Relaxed crystal structures

Ni2In3 (P-3m1), relaxed in PBEsol:
{"group": "P-3m1", "cell": {"a": 4.36, "c": 5.26}, "sites": [["Ni", "2d", "1/3", "2/3", 0.1408], ["In", "1a", 0, 0, 0], ["In", "2d", "1/3", "2/3", 0.6458]]}

Ni2CdIn2 (P-3m1), relaxed in r2SCAN:
{"group": "P-3m1", "cell": {"a": 4.388, "c": 5.243}, "sites": [["Ni", "2d", "1/3", "2/3", 0.1479], ["Cd", "1a", 0, 0, 0], ["In", "2d", "1/3", "2/3", 0.6533]]}

Ni3In2Pb (P6/mmm), relaxed in r2SCAN:
{"group": "P6/mmm", "cell": {"a": 5.265, "c": 4.367}, "sites": [["Ni", "3f", 0.5, 0, 0], ["Pb", "1a", 0, 0, 0], ["In", "2d", "1/3", "2/3", 0.5]]}

Ni3In2Bi (P6/mmm), relaxed in r2SCAN:
{"group": "P6/mmm", "cell": {"a": 5.303, "c": 4.348}, "sites": [["Ni", "3f", 0.5, 0, 0], ["Bi", "1a", 0, 0, 0], ["In", "2d", "1/3", "2/3", 0.5]]}

Ni2TlIn2 (P-3m1), relaxed in r2SCAN:
{"group": "P-3m1", "cell": {"a": 4.44, "c": 5.297}, "sites": [["Ni", "2d", "1/3", "2/3", 0.1436], ["Tl", "1a", 0, 0, 0], ["In", "2d", "1/3", "2/3", 0.644]]}

Ni2PtIn5 (R-3m), relaxed in r2SCAN:
{"group": "R-3m", "cell": {"a": 4.391, "c": 27.656}, "sites": [["Ni", "6c", 0, 0, 0.3056], ["Pt", "3b", 0, 0, 0.5], ["In", "3a", 0, 0, 0], ["In", "6c", 0, 0, 0.4001], ["In", "6c", 0, 0, 0.2065]]}
